ZrPt4Hg3Au (Fmm2)

ZrPt4Hg3Au was derived from ZrPd4Au4 (I4/mmm; itself a constructed crystal) by replacing Pd by Pt, then replacing 75% of the Au by Hg in an ordered pattern.

Structure relaxed by r2SCAN in the program VASP. Relaxed separately: PBEsol (VASP) and the machine-learned potential MACE-MPA-0.

Computing times, on virtual CPUs of a shared Intel Xeon server
Method | k-points | One run
r2SCAN (VASP) | 9×9×9 | not given
r2SCAN (GPAW) | 9×9×9 | 15 min on 8 CPUs
PBEsol (VASP) | 9×9×9 | not given
r2SCAN-L (VASP) | 9×9×9 | not given
MACE-MPA-0 | n/a | under 1 s on 1 CPU
One run is the wall time to compute the 9-atom cell from scratch, at fixed geometry with those k-points, plus any analysis of its bands, orbitals and charges, which differs between methods.

The density of states is a broadened average over interpolated bands, and can be 20% or more from the value at the Fermi level itself.

The crystal is orthorhombic (Fmm2). Its primitive cell in extended XYZ format, in Å:
9
Lattice="-4.5479 2.2153 -4.5479 4.5479 2.2153 4.5479 4.0347 -2.2153 -4.0347" pbc="T T T"
Zr 3.975 2.215 -3.975
Pt 2.668 0 0.036
Pt 1.044 2.215 -4.204
Pt -0.036 0 -2.668
Pt 4.204 2.215 -1.044
Au 2.786 0 -2.786
Hg 1.455 2.215 -1.455
Hg 1.592 2.215 1.549
Hg -1.549 2.215 -1.592

Formation energy (eV/atom): r2SCAN gives −0.132, PBEsol gives −0.141, MACE-MPA-0 gives −0.149
Volume per atom (Å³): r2SCAN gives 18.07, PBEsol gives 17.43, MACE-MPA-0 gives 18.05
Bulk modulus (GPa): MACE-MPA-0 gives 146
Density of states within 0.4 eV of E_F (states/eV per atom): r2SCAN gives 0.51, PBEsol gives 0.60

It has no band gap in r2SCAN.

At 0 K, MACE-MPA-0 finds a vibration that is very soft or unstable.